Relaxed structures from a DFT study of CH2CHCH adsorbed on Mo(110) precovered with 9.1 O per nm²

They can include metastable forms and reference structures, such as a clean host or a free molecule. Learned potentials proposed many of the starting structures, and made any amorphous part.

A slab (C3H4Mo100O16), relaxed in rev-vdW-DF2 with the first 50 atoms held:
123
Lattice="13.6343 0 0 -4.5448 12.8545 0 0 0 22.5" pbc="T T F"
Mo 0 0 6
Mo 2.727 0 6
Mo 5.454 0 6
Mo 8.181 0 6
Mo 10.907 0 6
Mo -0.909 2.571 6
Mo 1.818 2.571 6
Mo 4.545 2.571 6
Mo 7.272 2.571 6
Mo 9.998 2.571 6
Mo -1.818 5.142 6
Mo 0.909 5.142 6
Mo 3.636 5.142 6
Mo 6.363 5.142 6
Mo 9.089 5.142 6
Mo -2.727 7.713 6
Mo 0 7.713 6
Mo 2.727 7.713 6
Mo 5.454 7.713 6
Mo 8.181 7.713 6
Mo -3.636 10.284 6
Mo -0.909 10.284 6
Mo 1.818 10.284 6
Mo 4.545 10.284 6
Mo 7.272 10.284 6
Mo 0.909 1.286 8.226
Mo 3.636 1.286 8.226
Mo 6.363 1.286 8.226
Mo 9.089 1.286 8.226
Mo 11.816 1.286 8.226
Mo 0 3.856 8.226
Mo 2.727 3.856 8.226
Mo 5.454 3.856 8.226
Mo 8.181 3.856 8.226
Mo 10.907 3.856 8.226
Mo -0.909 6.427 8.226
Mo 1.818 6.427 8.226
Mo 4.545 6.427 8.226
Mo 7.272 6.427 8.226
Mo 9.999 6.427 8.226
Mo -1.818 8.998 8.226
Mo 0.909 8.998 8.226
Mo 3.636 8.998 8.226
Mo 6.363 8.998 8.226
Mo 9.089 8.998 8.226
Mo -2.727 11.569 8.226
Mo 0 11.569 8.226
Mo 2.727 11.569 8.226
Mo 5.454 11.569 8.226
Mo 8.181 11.569 8.226
Mo 10.018 2.496 10.45
Mo 6.35 5.129 10.448
Mo 4.528 10.242 10.422
Mo 7.288 10.222 10.447
Mo 1.794 10.314 10.4
Mo 3.654 12.8 10.441
Mo 5.454 0.031 10.458
Mo 13.62 0.006 10.467
Mo 2.708 0.087 10.466
Mo 7.293 2.516 10.461
Mo 1.805 2.646 10.465
Mo 4.547 2.607 10.474
Mo 12.718 2.581 10.464
Mo 9.088 5.06 10.476
Mo -1.818 5.155 10.473
Mo 0.902 5.218 10.472
Mo 3.654 5.172 10.468
Mo 2.736 7.734 10.46
Mo 5.461 7.707 10.462
Mo 8.19 7.651 10.478
Mo 10.893 7.723 10.477
Mo -0.014 7.794 10.48
Mo 9.99 10.29 10.46
Mo -0.923 10.369 10.473
Mo 6.369 12.774 10.456
Mo 3.562 9.007 12.54
Mo 6.403 1.234 12.604
Mo 2.787 11.578 12.595
Mo 11.951 0.943 12.656
Mo 9.13 1.253 12.719
Mo 3.627 1.364 12.731
Mo 0.836 1.674 12.689
Mo 11.003 3.505 12.664
Mo 5.48 3.816 12.651
Mo 8.221 3.778 12.696
Mo 2.65 3.966 12.716
Mo -0.108 4.219 12.689
Mo 10.07 6.102 12.677
Mo 7.298 6.322 12.672
Mo 1.723 6.52 12.681
Mo -1.04 6.788 12.707
Mo 9.078 8.71 12.705
Mo 6.33 8.949 12.675
Mo 0.876 9.083 12.693
Mo -1.962 9.354 12.687
Mo 8.273 11.257 12.671
Mo 5.514 11.505 12.661
Mo -0.036 11.618 12.68
Mo -2.831 11.963 12.689
Mo 4.519 6.389 12.783
O 13.614 0.013 13.69
O 12.685 2.585 13.697
O 11.752 5.173 13.704
O 10.893 7.726 13.701
O 9.949 10.31 13.688
O 4.84 8.099 13.812
O 5.162 2.184 13.852
O 2.285 2.335 13.926
O 4.172 4.778 13.875
O 1.367 4.961 13.927
O 8.573 5.379 13.891
O 0.454 7.506 13.9
O 7.587 7.929 13.886
O -0.442 10.037 13.891
O -1.331 12.582 13.899
O 9.504 2.836 13.951
C 7.673 0.273 14.15
C 4.092 12.042 14.505
C 5.514 12.457 14.645
H 10.219 0.648 14.97
H 7.121 0.698 15.009
H 3.764 11.266 15.216
H 6.144 11.789 15.253

A slab (C3H4Mo100O16), relaxed in rev-vdW-DF2 with the first 50 atoms held:
123
Lattice="13.6343 0 0 -4.5448 12.8545 0 0 0 22.5" pbc="T T F"
Mo 0 0 6
Mo 2.727 0 6
Mo 5.454 0 6
Mo 8.181 0 6
Mo 10.907 0 6
Mo -0.909 2.571 6
Mo 1.818 2.571 6
Mo 4.545 2.571 6
Mo 7.272 2.571 6
Mo 9.998 2.571 6
Mo -1.818 5.142 6
Mo 0.909 5.142 6
Mo 3.636 5.142 6
Mo 6.363 5.142 6
Mo 9.089 5.142 6
Mo -2.727 7.713 6
Mo 0 7.713 6
Mo 2.727 7.713 6
Mo 5.454 7.713 6
Mo 8.181 7.713 6
Mo -3.636 10.284 6
Mo -0.909 10.284 6
Mo 1.818 10.284 6
Mo 4.545 10.284 6
Mo 7.272 10.284 6
Mo 0.909 1.286 8.226
Mo 3.636 1.286 8.226
Mo 6.363 1.286 8.226
Mo 9.089 1.286 8.226
Mo 11.816 1.286 8.226
Mo 0 3.856 8.226
Mo 2.727 3.856 8.226
Mo 5.454 3.856 8.226
Mo 8.181 3.856 8.226
Mo 10.907 3.856 8.226
Mo -0.909 6.427 8.226
Mo 1.818 6.427 8.226
Mo 4.545 6.427 8.226
Mo 7.272 6.427 8.226
Mo 9.999 6.427 8.226
Mo -1.818 8.998 8.226
Mo 0.909 8.998 8.226
Mo 3.636 8.998 8.226
Mo 6.363 8.998 8.226
Mo 9.089 8.998 8.226
Mo -2.727 11.569 8.226
Mo 0 11.569 8.226
Mo 2.727 11.569 8.226
Mo 5.454 11.569 8.226
Mo 8.181 11.569 8.226
Mo 0.016 0.001 10.425
Mo 1.839 2.606 10.43
Mo 4.568 2.58 10.449
Mo 7.296 2.555 10.444
Mo 6.346 5.146 10.428
Mo 0.001 7.727 10.441
Mo 5.441 7.702 10.425
Mo 1.802 10.294 10.425
Mo 3.648 12.846 10.427
Mo 2.716 0.027 10.464
Mo 5.454 0.005 10.472
Mo 10.014 2.545 10.487
Mo 12.721 2.562 10.481
Mo -1.812 5.143 10.485
Mo 3.662 5.137 10.469
Mo 9.086 5.133 10.488
Mo 0.915 5.158 10.494
Mo 2.738 7.709 10.462
Mo 8.152 7.705 10.466
Mo 10.9 7.717 10.458
Mo -0.931 10.3 10.503
Mo 4.519 10.266 10.454
Mo 7.254 10.267 10.454
Mo 9.978 10.278 10.479
Mo 6.36 12.836 10.47
Mo 11.954 1.186 12.646
Mo 6.442 1.258 12.596
Mo 1.007 1.426 12.567
Mo 5.512 3.83 12.647
Mo 2.744 3.872 12.646
Mo 1.766 6.433 12.637
Mo 7.26 6.435 12.632
Mo 3.6 8.98 12.567
Mo 8.085 11.454 12.633
Mo -0.115 11.564 12.648
Mo 3.663 1.316 12.724
Mo 9.095 1.354 12.743
Mo 10.972 3.768 12.697
Mo 8.19 3.915 12.669
Mo 10.043 6.426 12.665
Mo -0.977 6.487 12.709
Mo 0.928 8.99 12.716
Mo 6.311 9.003 12.682
Mo -1.853 9.059 12.655
Mo 2.752 11.578 12.688
Mo -2.869 11.684 12.699
Mo 5.409 11.673 12.717
Mo 0.071 3.838 12.808
Mo 4.589 6.417 12.768
Mo 9.098 8.924 12.786
O 0.046 0.034 13.701
O 5.111 2.182 13.836
O 4.154 4.758 13.837
O 8.594 5.551 13.826
O -0.446 9.952 13.845
O 12.328 2.79 13.865
O 9.489 3.003 13.909
O 1.431 4.811 13.871
O 11.355 5.464 13.861
O 0.45 7.345 13.861
O 7.679 8.034 13.854
O 4.863 8.069 13.875
O 2.339 9.905 13.859
O -3.228 9.979 13.868
O 6.724 10.629 13.874
O -1.385 12.554 13.868
C 7.471 0.282 14.239
C 9.907 0.028 14.629
C 4.045 12.229 14.604
H 9.877 1.103 14.893
H 6.88 0.651 15.097
H 6.168 12.394 15.185
H 3.851 11.414 15.319

A slab (C3H4Mo100O16), relaxed in rev-vdW-DF2 with the first 50 atoms held:
123
Lattice="13.6343 0 0 -4.5448 12.8545 0 0 0 22.5" pbc="T T F"
Mo 0 0 6
Mo 2.727 0 6
Mo 5.454 0 6
Mo 8.181 0 6
Mo 10.907 0 6
Mo -0.909 2.571 6
Mo 1.818 2.571 6
Mo 4.545 2.571 6
Mo 7.272 2.571 6
Mo 9.998 2.571 6
Mo -1.818 5.142 6
Mo 0.909 5.142 6
Mo 3.636 5.142 6
Mo 6.363 5.142 6
Mo 9.089 5.142 6
Mo -2.727 7.713 6
Mo 0 7.713 6
Mo 2.727 7.713 6
Mo 5.454 7.713 6
Mo 8.181 7.713 6
Mo -3.636 10.284 6
Mo -0.909 10.284 6
Mo 1.818 10.284 6
Mo 4.545 10.284 6
Mo 7.272 10.284 6
Mo 0.909 1.286 8.226
Mo 3.636 1.286 8.226
Mo 6.363 1.286 8.226
Mo 9.089 1.286 8.226
Mo 11.816 1.286 8.226
Mo 0 3.856 8.226
Mo 2.727 3.856 8.226
Mo 5.454 3.856 8.226
Mo 8.181 3.856 8.226
Mo 10.907 3.856 8.226
Mo -0.909 6.427 8.226
Mo 1.818 6.427 8.226
Mo 4.545 6.427 8.226
Mo 7.272 6.427 8.226
Mo 9.999 6.427 8.226
Mo -1.818 8.998 8.226
Mo 0.909 8.998 8.226
Mo 3.636 8.998 8.226
Mo 6.363 8.998 8.226
Mo 9.089 8.998 8.226
Mo -2.727 11.569 8.226
Mo 0 11.569 8.226
Mo 2.727 11.569 8.226
Mo 5.454 11.569 8.226
Mo 8.181 11.569 8.226
Mo 5.465 0.018 10.437
Mo 3.633 5.179 10.443
Mo 4.527 10.243 10.423
Mo 7.293 10.215 10.441
Mo 1.795 10.31 10.399
Mo 13.624 0.004 10.472
Mo 2.727 0.086 10.474
Mo 7.302 2.51 10.478
Mo 10.014 2.5 10.46
Mo 1.799 2.645 10.458
Mo 4.554 2.6 10.46
Mo 12.716 2.583 10.468
Mo 6.355 5.116 10.475
Mo 9.106 5.058 10.469
Mo -1.811 5.157 10.466
Mo 0.9 5.215 10.47
Mo 8.195 7.643 10.472
Mo 2.735 7.733 10.46
Mo 5.457 7.702 10.466
Mo 10.902 7.724 10.475
Mo -0.011 7.792 10.48
Mo -3.634 10.289 10.458
Mo -0.917 10.364 10.48
Mo 3.641 12.811 10.466
Mo 6.373 12.768 10.453
Mo 3.573 9.006 12.541
Mo 5.465 3.862 12.573
Mo 2.773 11.587 12.602
Mo 11.956 0.924 12.661
Mo 9.209 1.203 12.709
Mo 3.625 1.331 12.671
Mo 6.408 1.279 12.675
Mo 0.816 1.675 12.697
Mo 10.978 3.512 12.661
Mo 2.705 3.925 12.718
Mo -0.103 4.202 12.69
Mo 10.079 6.072 12.673
Mo 7.339 6.333 12.676
Mo 1.732 6.502 12.674
Mo -1.035 6.788 12.703
Mo 9.096 8.703 12.693
Mo 6.339 8.944 12.672
Mo 0.882 9.081 12.69
Mo -1.945 9.341 12.695
Mo 8.281 11.251 12.666
Mo 5.527 11.473 12.657
Mo 0.009 11.63 12.691
Mo -2.82 11.943 12.691
Mo 8.211 3.752 12.756
Mo 4.488 6.408 12.777
O -0.898 2.555 13.698
O 11.769 5.161 13.7
O 10.881 7.724 13.698
O 9.947 10.309 13.686
O 9.074 12.853 13.696
O 4.857 8.105 13.816
O 2.331 2.283 13.905
O 6.674 2.925 13.862
O 4.196 4.79 13.876
O 1.39 4.93 13.91
O 8.571 5.388 13.921
O 0.481 7.496 13.899
O 7.602 7.942 13.887
O -0.434 10.045 13.889
O -1.323 12.59 13.879
O 9.55 2.765 13.96
C 7.71 0.239 14.14
C 4.096 11.992 14.517
C 5.52 12.384 14.663
H 10.24 0.565 15.007
H 7.161 0.698 14.985
H 3.743 11.219 15.219
H 6.149 11.693 15.247

A slab (C3H4Mo100O16), relaxed in rev-vdW-DF2 with the first 50 atoms held:
123
Lattice="13.6343 0 0 -4.5448 12.8545 0 0 0 22.5" pbc="T T F"
Mo 0 0 6
Mo 2.727 0 6
Mo 5.454 0 6
Mo 8.181 0 6
Mo 10.907 0 6
Mo -0.909 2.571 6
Mo 1.818 2.571 6
Mo 4.545 2.571 6
Mo 7.272 2.571 6
Mo 9.998 2.571 6
Mo -1.818 5.142 6
Mo 0.909 5.142 6
Mo 3.636 5.142 6
Mo 6.363 5.142 6
Mo 9.089 5.142 6
Mo -2.727 7.713 6
Mo 0 7.713 6
Mo 2.727 7.713 6
Mo 5.454 7.713 6
Mo 8.181 7.713 6
Mo -3.636 10.284 6
Mo -0.909 10.284 6
Mo 1.818 10.284 6
Mo 4.545 10.284 6
Mo 7.272 10.284 6
Mo 0.909 1.286 8.226
Mo 3.636 1.286 8.226
Mo 6.363 1.286 8.226
Mo 9.089 1.286 8.226
Mo 11.816 1.286 8.226
Mo 0 3.856 8.226
Mo 2.727 3.856 8.226
Mo 5.454 3.856 8.226
Mo 8.181 3.856 8.226
Mo 10.907 3.856 8.226
Mo -0.909 6.427 8.226
Mo 1.818 6.427 8.226
Mo 4.545 6.427 8.226
Mo 7.272 6.427 8.226
Mo 9.999 6.427 8.226
Mo -1.818 8.998 8.226
Mo 0.909 8.998 8.226
Mo 3.636 8.998 8.226
Mo 6.363 8.998 8.226
Mo 9.089 8.998 8.226
Mo -2.727 11.569 8.226
Mo 0 11.569 8.226
Mo 2.727 11.569 8.226
Mo 5.454 11.569 8.226
Mo 8.181 11.569 8.226
Mo 6.354 5.131 10.44
Mo 7.277 10.236 10.437
Mo 1.792 10.303 10.424
Mo 4.511 10.256 10.437
Mo 3.651 12.826 10.422
Mo 5.457 0.017 10.469
Mo 13.612 0.008 10.463
Mo 2.705 0.073 10.468
Mo 7.295 2.532 10.46
Mo 10.02 2.518 10.455
Mo 1.808 2.637 10.47
Mo 4.55 2.596 10.473
Mo 12.719 2.578 10.463
Mo 9.105 5.09 10.502
Mo -1.818 5.156 10.468
Mo 0.911 5.209 10.467
Mo 3.664 5.165 10.464
Mo 2.739 7.729 10.456
Mo 5.461 7.71 10.454
Mo 8.172 7.667 10.474
Mo 10.889 7.722 10.468
Mo -0.019 7.774 10.454
Mo -0.944 10.338 10.496
Mo 9.978 10.29 10.453
Mo 6.365 12.79 10.454
Mo 6.406 1.217 12.605
Mo 3.576 8.99 12.564
Mo 5.506 11.53 12.643
Mo 11.935 0.975 12.657
Mo 9.11 1.29 12.713
Mo 3.634 1.354 12.75
Mo 0.839 1.645 12.683
Mo 11.025 3.553 12.654
Mo 5.49 3.815 12.655
Mo 8.23 3.825 12.693
Mo 2.668 3.947 12.709
Mo -0.067 4.184 12.686
Mo 7.282 6.326 12.654
Mo 10.113 6.302 12.654
Mo 1.76 6.504 12.655
Mo -0.944 6.734 12.698
Mo 8.986 8.784 12.738
Mo 6.283 8.965 12.675
Mo 0.904 9.096 12.717
Mo -1.958 9.168 12.651
Mo 8.225 11.295 12.665
Mo -0.116 11.624 12.665
Mo 2.775 11.579 12.685
Mo -2.86 11.922 12.665
Mo 4.546 6.399 12.777
O 12.661 2.615 13.707
O 11.66 5.284 13.711
O -3.572 10.207 13.685
O 9.072 12.852 13.696
O 8.661 5.464 13.829
O -0.533 10.014 13.839
O 5.16 2.184 13.858
O 2.284 2.323 13.929
O 9.518 2.883 13.93
O 4.172 4.771 13.868
O 1.392 4.949 13.909
O 0.468 7.469 13.897
O 7.583 7.94 13.867
O 4.869 8.074 13.851
O 2.346 9.923 13.887
O -1.38 12.576 13.895
C 7.695 0.331 14.192
C 4.185 12.148 14.511
C 5.599 12.594 14.6
H 10.299 0.8 14.882
H 7.195 0.755 15.081
H 3.901 11.345 15.211
H 6.245 11.962 15.227
